Relaxed point defects in Ca3SiO5 (P63mc)

Each is one defect in a periodic cell, named by the atoms that it adds and removes. Nearby atoms may have rearranged, and its site needn't be the most stable one. Unless it was free, the lattice is the bulk crystal's, which may come from another functional.

Co in place of one Ca atom (Ca35CoO60Si12, charge +1, atomic moments summing to 3.8 μB), loosely relaxed in r2SCAN:
108
Lattice="0 0 -10.928 0 -12.4589 0 -10.7897 -6.2294 0" pbc="T T T"
Ca -8.851 -13.375 -10.882
Ca -5.545 -13.364 -10.895
Ca -7.179 -10.565 -10.902
Ca -0.034 -10.564 -10.882
Ca -9.182 -7.209 -10.896
Ca -5.305 -7.235 -10.859
Ca -3.585 -4.25 -10.859
Ca -1.636 -0.96 -10.904
Co -2.268 -6.998 -10.746
O -7.167 -15.08 -10.582
O -9.454 -11.154 -10.57
O -2.26 -11.155 -10.57
O -5.815 -4.953 -10.578
O -8.507 -4.946 -10.583
O -4.919 -11.078 -10.521
O -3.557 -8.777 -10.548
O -1.373 -4.988 -10.548
O -0.061 -2.661 -10.52
O -0.678 -7.915 -10.243
O -3.594 -14.508 -10.001
O -7.218 -8.322 -10.001
O -7.134 -12.426 -9.507
O -3.509 -6.282 -9.49
O 0 -0.067 -9.509
Si -0.175 -8.206 -8.659
O -9.501 -13.744 -8.506
O -0.041 -9.819 -8.505
Si -7.186 -8.305 -8.343
Si -3.594 -2.083 -8.343
Ca -9.172 -17.718 -8.225
Ca -7.224 -14.345 -8.224
Ca -8.819 -11.514 -8.215
Ca -1.632 -11.524 -8.217
Ca -5.552 -11.517 -8.142
Ca -3.539 -8.171 -8.102
Ca -10.782 -8.123 -8.144
Ca -5.237 -5.28 -8.124
Ca -1.885 -5.314 -8.105
O -5.821 -7.531 -7.874
O -3.575 -3.653 -7.873
O -4.936 -13.788 -7.791
O -7.179 -9.839 -7.779
O -8.509 -7.516 -7.792
O -2.26 -1.324 -7.781
O -1.271 -7.575 -7.639
O -7.226 -16.596 -7.271
O -10.746 -10.42 -7.277
O -3.539 -10.405 -7.276
O -10.786 -18.584 -6.777
O -7.282 -12.515 -6.776
O -3.573 -6.243 -6.764
Si -7.197 -16.612 -5.61
Si -10.77 -10.381 -5.62
Si -3.588 -10.402 -5.619
Ca -5.557 -13.439 -5.44
Ca -1.645 -13.405 -5.435
Ca -7.195 -10.562 -5.431
Ca -9.126 -7.162 -5.442
Ca -5.202 -7.188 -5.43
Ca -3.577 -4.36 -5.429
Ca -10.782 -16.865 -5.329
Ca -8.77 -13.376 -5.329
Ca -1.904 -7.205 -5.322
O -4.946 -11.179 -5.146
O -3.599 -8.856 -5.086
O -10.781 -8.817 -5.146
O -5.845 -4.937 -5.122
O -1.328 -4.912 -5.086
O -7.175 -15.083 -5.038
O -2.277 -11.173 -5.022
O -9.446 -11.129 -5.022
O -8.508 -4.94 -5.038
O -10.612 -14.64 -4.709
O -7.147 -8.277 -4.508
O -3.594 -2.131 -4.508
O -7.16 -12.447 -4.018
O -10.784 -6.266 -4.018
O -3.646 -6.202 -3.963
Si -10.752 -14.559 -3.056
Si -7.159 -8.29 -2.851
O -1.355 -7.527 -2.859
Si -3.592 -2.114 -2.851
Ca -7.183 -14.348 -2.665
Ca -8.813 -11.492 -2.673
Ca -5.542 -11.519 -2.709
Ca -1.65 -11.541 -2.674
Ca -3.554 -8.156 -2.696
Ca -10.775 -8.132 -2.71
Ca -9.15 -5.293 -2.666
Ca -5.271 -5.259 -2.739
Ca -1.906 -5.309 -2.697
O -9.47 -13.752 -2.435
O -0.021 -9.844 -2.437
O -4.916 -13.774 -2.319
O -7.145 -9.838 -2.328
O -8.512 -7.542 -2.319
O -5.835 -7.502 -2.266
O -3.607 -3.655 -2.266
O -2.244 -1.354 -2.329
O -3.592 -10.359 -1.811
O -7.173 -4.167 -1.836
O -0.021 -4.167 -1.811
O -7.2 -12.459 -1.291
O -0.005 -12.454 -1.292
O -3.356 -6.37 -1.154
Si -3.576 -10.34 -0.156
Si -7.168 -4.169 -0.181
Si -0.027 -4.193 -0.156

Co in place of one Ca atom (Ca35CoO60Si12, charge -1, atomic moments summing to 2 μB), loosely relaxed in r2SCAN:
108
Lattice="0 0 -10.928 0 -12.4589 0 -10.7897 -6.2294 0" pbc="T T T"
Ca -8.919 -13.392 -10.917
Ca -5.592 -13.385 -10.923
Ca -1.653 -13.38 -10.911
Ca -7.223 -10.567 -10.91
Ca -0.056 -10.5 -10.916
Ca -9.189 -7.154 -10.923
Ca -5.255 -7.156 -10.877
Ca -3.623 -4.332 -10.877
Co -2.273 -6.996 -10.806
O -8.572 -17.362 -10.594
O -7.234 -15.043 -10.595
O -4.955 -11.125 -10.568
O -3.623 -8.802 -10.614
O -1.381 -4.924 -10.613
O -0.036 -2.608 -10.568
O -9.483 -11.138 -10.506
O -2.291 -11.138 -10.505
O -5.903 -4.898 -10.536
O -10.767 -14.55 -9.97
O -3.615 -14.507 -10.026
O -7.228 -8.305 -10.025
O -7.2 -12.451 -9.512
O -0.011 -12.458 -9.513
O -3.669 -6.19 -9.482
Si -7.187 -8.309 -8.368
Si -3.591 -2.082 -8.369
Si -10.771 -14.546 -8.327
Ca -7.187 -14.346 -8.206
Ca -8.828 -11.526 -8.163
Ca -5.549 -11.509 -8.19
Ca -1.624 -11.511 -8.163
Ca -3.506 -8.108 -8.239
Ca -1.926 -5.371 -8.239
Ca -9.155 -5.292 -8.206
Ca -0.001 -1.898 -8.192
Ca -5.217 -5.293 -8.113
O -10.762 -16.102 -7.8
O -9.418 -13.776 -7.802
O -4.925 -13.773 -7.816
O -2.258 -13.759 -7.83
O -7.196 -9.855 -7.829
O -5.835 -7.556 -7.847
O -8.518 -7.537 -7.814
O -3.566 -3.629 -7.847
O -1.283 -7.565 -7.693
O -7.22 -16.598 -7.307
O -3.598 -10.367 -7.287
O -0.017 -4.159 -7.287
O -7.15 -12.457 -6.784
O -10.771 -6.269 -6.784
O -3.544 -6.261 -6.753
Si -7.177 -4.164 -5.65
Si -10.78 -10.397 -5.629
Si -3.579 -10.386 -5.629
Ca -10.755 -16.837 -5.482
Ca -8.781 -13.416 -5.482
Ca -7.162 -10.577 -5.454
Ca -1.615 -0.968 -5.456
Ca -5.536 -13.42 -5.447
Ca -9.132 -7.187 -5.447
Ca -5.167 -7.205 -5.43
Ca -3.541 -4.383 -5.43
Ca -1.914 -7.202 -5.322
O -5.827 -4.945 -5.17
O -7.159 -15.088 -5.084
O -9.419 -11.158 -5.132
O -4.908 -11.174 -5.087
O -2.239 -11.183 -5.132
O -10.764 -8.852 -5.087
O -8.496 -4.949 -5.084
O -3.57 -8.868 -5.037
O -1.301 -4.932 -5.038
O -10.586 -14.654 -4.669
O -7.178 -8.313 -4.553
O -3.582 -2.088 -4.553
O -7.175 -12.46 -4.047
O -10.782 -6.245 -4.046
O -3.626 -6.214 -4.003
Si -10.757 -14.555 -3.028
Si -7.195 -8.303 -2.896
Si -3.6 -2.078 -2.897
Ca -8.834 -11.519 -2.75
O -1.357 -7.523 -2.829
Ca -9.169 -17.736 -2.711
Ca -7.208 -14.339 -2.713
Ca -5.563 -11.504 -2.711
Ca -1.636 -11.508 -2.749
Ca -5.226 -5.288 -2.712
Ca -0.013 -1.892 -2.711
Ca -3.556 -8.101 -2.582
Ca -1.957 -5.33 -2.582
O -9.483 -13.754 -2.383
O -4.94 -13.753 -2.372
O -2.268 -13.752 -2.361
O -7.207 -9.849 -2.36
O -0.024 -9.829 -2.383
O -8.543 -7.535 -2.372
O -5.872 -7.532 -2.335
O -3.605 -3.608 -2.335
O -7.202 -16.606 -1.842
O -10.751 -10.382 -1.826
O -3.58 -10.417 -1.826
O -7.225 -12.448 -1.314
O -0.026 -12.438 -1.316
O -3.64 -6.206 -1.268
Si -7.224 -16.595 -0.184
Si -3.603 -10.361 -0.17
Si -0.022 -4.16 -0.17

Co in place of one Ca atom (Ca35CoO60Si12, atomic moments summing to 2.9 μB), loosely relaxed in r2SCAN:
108
Lattice="0 0 -10.928 0 -12.4589 0 -10.7897 -6.2294 0" pbc="T T T"
Ca -8.9 -13.381 -10.864
Ca -5.566 -13.384 -10.906
Ca -7.19 -10.57 -10.905
Ca -0.051 -10.526 -10.864
Ca -9.175 -7.174 -10.906
Ca -5.258 -7.212 -10.866
Ca -3.569 -4.314 -10.865
Ca -1.635 -0.952 -10.907
Co -2.268 -7.044 -10.755
O -8.532 -17.379 -10.587
O -7.199 -15.069 -10.585
O -2.273 -11.166 -10.552
O -3.592 -8.817 -10.552
O -5.841 -4.936 -10.556
O -9.452 -11.139 -10.544
O -4.935 -11.124 -10.543
O -1.355 -4.915 -10.54
O -0.012 -2.614 -10.542
O -0.503 -8.007 -10.222
O -3.601 -14.517 -10.01
O -7.208 -8.313 -10.004
O -7.15 -12.434 -9.508
O -3.542 -6.269 -9.479
O -0.002 -0.051 -9.508
Si -0.134 -8.232 -8.614
O -0.017 -9.843 -8.362
Si -3.591 -2.088 -8.353
O -9.476 -13.753 -8.338
Si -7.186 -8.307 -8.347
Ca -9.163 -17.732 -8.222
Ca -7.212 -14.349 -8.222
Ca -8.816 -11.512 -8.201
Ca -5.55 -11.522 -8.16
Ca -1.632 -11.529 -8.206
Ca -10.786 -8.123 -8.162
Ca -3.547 -8.151 -8.123
Ca -5.215 -5.295 -8.122
Ca -1.9 -5.327 -8.15
O -3.575 -3.646 -7.854
O -4.932 -13.787 -7.801
O -7.178 -9.846 -7.792
O -8.517 -7.531 -7.798
O -5.833 -7.538 -7.842
O -2.258 -1.32 -7.795
O -1.288 -7.574 -7.67
O -7.219 -16.598 -7.281
O -10.762 -10.41 -7.277
O -3.56 -10.403 -7.278
O -10.781 -18.623 -6.779
O -7.24 -12.499 -6.78
O -3.567 -6.246 -6.747
Si -10.772 -10.383 -5.619
Si -3.587 -10.399 -5.621
Si -7.188 -4.155 -5.62
Ca -10.775 -16.858 -5.379
Ca -8.774 -13.383 -5.385
Ca -5.551 -13.435 -5.443
Ca -7.18 -10.568 -5.438
Ca -9.125 -7.162 -5.443
Ca -5.199 -7.181 -5.416
Ca -3.562 -4.366 -5.42
Ca -1.635 -0.952 -5.44
Ca -1.917 -7.197 -5.323
O -7.179 -15.078 -5.058
O -4.932 -11.182 -5.119
O -2.262 -11.173 -5.055
O -9.432 -11.136 -5.059
O -3.598 -8.859 -5.079
O -10.769 -8.822 -5.126
O -8.508 -4.935 -5.055
O -5.839 -4.929 -5.122
O -1.312 -4.915 -5.059
O -10.61 -14.639 -4.7
O -7.167 -8.294 -4.523
O -3.591 -2.106 -4.526
O -7.169 -12.455 -4.029
O -10.781 -6.253 -4.028
O -3.636 -6.208 -3.981
Si -10.756 -14.556 -3.049
Si -7.177 -8.298 -2.866
Si -3.594 -2.098 -2.868
O -1.36 -7.529 -2.838
Ca -9.155 -17.742 -2.673
Ca -7.2 -14.345 -2.677
Ca -8.821 -11.506 -2.694
Ca -5.553 -11.519 -2.704
Ca -1.64 -11.526 -2.692
Ca -10.786 -8.122 -2.705
Ca -3.56 -8.135 -2.656
Ca -5.225 -5.286 -2.697
Ca -1.923 -5.315 -2.646
O -9.48 -13.752 -2.42
O -0.018 -9.836 -2.422
O -4.927 -13.769 -2.339
O -7.171 -9.846 -2.341
O -8.527 -7.541 -2.336
O -5.852 -7.521 -2.292
O -3.6 -3.634 -2.295
O -2.253 -1.324 -2.343
O -10.783 -10.387 -1.81
O -3.591 -10.383 -1.815
O -7.168 -4.163 -1.836
O -7.221 -12.463 -1.295
O -0.011 -12.436 -1.297
O -3.46 -6.311 -1.21
Si -3.593 -10.366 -0.158
Si -7.182 -4.159 -0.181
Si -0.012 -4.158 -0.152

One Si vacancy (Ca36O60Si11, net moment 2 μB), relaxed in r2SCAN:
107
Lattice="0 0 -10.928 0 -12.4589 0 -10.7897 6.2294 0" pbc="T T T"
Ca -8.936 -1.006 -10.919
O -3.621 -8.848 -10.61
O -0.029 -8.323 -10.565
O -8.522 -4.94 -10.587
O -1.346 -4.91 -10.587
O -7.18 -2.62 -10.595
O -9.456 1.321 -10.595
O -4.943 1.299 -10.577
O -2.28 1.289 -10.61
O -5.851 -4.934 -10.526
O -0.005 -2.6 -10.526
O -3.6 -2.075 -10.037
O -7.194 4.15 -10.037
O -0.01 -12.399 -9.509
O -3.55 -6.268 -9.509
O -7.176 0.01 -9.522
Si -7.195 -8.3 -8.386
Si -3.592 -2.081 -8.386
Ca -3.63 -8.182 -8.245
Ca -9.128 -5.291 -8.249
Ca -5.205 -5.303 -8.18
Ca -1.953 -5.259 -8.249
Ca -7.19 -1.915 -8.243
Ca -0.002 -1.856 -8.18
Ca -5.589 0.926 -8.195
Ca -1.707 0.947 -8.245
Ca -8.85 0.96 -8.243
O -8.529 -7.5 -7.857
O -3.567 -3.637 -7.857
O -5.851 -7.529 -7.844
O -4.924 -1.324 -7.816
O -2.253 -1.303 -7.844
O -7.205 2.627 -7.816
O -9.242 -1.183 -7.635
O -0.68 -9.464 -7.461
O -1.343 -8.316 -7.461
O -7.24 -4.157 -7.333
O -0.027 -4.192 -7.333
O -3.639 2.052 -7.3
O -3.416 -6.324 -6.827
O -10.782 -6.026 -6.827
O -7.253 -0.034 -6.797
Si -7.182 -4.161 -5.675
Si -0.001 -4.139 -5.675
Si -3.629 2.058 -5.643
Ca -5.199 -7.199 -5.486
Ca -9.151 -7.124 -5.48
Ca -3.551 -4.363 -5.48
Ca -1.641 -0.903 -5.486
Ca -8.845 -0.954 -5.393
Ca -5.568 -0.973 -5.448
Ca -7.223 1.894 -5.448
Ca -0.018 -10.544 -5.316
Ca -1.947 -7.202 -5.316
O -5.814 -4.954 -5.248
O -0.004 -2.557 -5.248
O -3.633 -8.868 -5.075
O -8.495 -4.925 -5.071
O -1.32 -4.895 -5.071
O -7.148 -2.638 -5.091
O -4.975 1.28 -5.137
O -2.303 1.288 -5.075
O -9.455 1.358 -5.091
O -7.194 -8.279 -4.6
O -10.772 -2.066 -4.624
O -3.573 -2.091 -4.6
O -3.623 -6.221 -4.071
O -7.192 0.001 -4.062
O -0.006 -0.027 -4.071
Si -0.003 -8.308 -2.972
Si -3.598 -2.084 -2.943
Si -7.201 4.156 -2.943
Ca -5.233 -5.29 -2.762
Ca -0.005 -1.887 -2.762
Ca -3.631 -8.124 -2.718
Ca -9.15 -5.305 -2.716
Ca -1.976 -5.271 -2.716
Ca -7.201 -1.886 -2.713
Ca -8.831 0.936 -2.713
Ca -5.576 0.934 -2.748
Ca -1.658 0.917 -2.718
O -0.015 -9.881 -2.525
O -1.372 -7.531 -2.525
O -9.453 -1.305 -2.459
O -5.874 -7.528 -2.386
O -3.613 -3.624 -2.395
O -4.936 -1.305 -2.424
O -2.263 -1.323 -2.386
O -7.195 2.608 -2.424
O -8.542 4.912 -2.395
O -3.619 2.064 -1.867
O -7.166 -4.185 -1.84
O -0.014 -4.114 -1.84
O -3.619 -6.221 -1.343
O -7.198 -0.003 -1.337
O -0.004 -0.024 -1.343
Si -7.179 -4.168 -0.184
Si -0.006 -4.133 -0.184
Si -3.615 2.066 -0.212
Ca -0.015 -10.469 -0.077
Ca -1.881 -7.238 -0.077
Ca -5.217 -7.169 -0.01
Ca -3.597 -4.365 -0.011
Ca -5.589 -0.937 -0.015
Ca -1.624 -0.934 -0.01
Ca -7.203 1.858 -0.015
Ca -9.175 5.296 -0.011
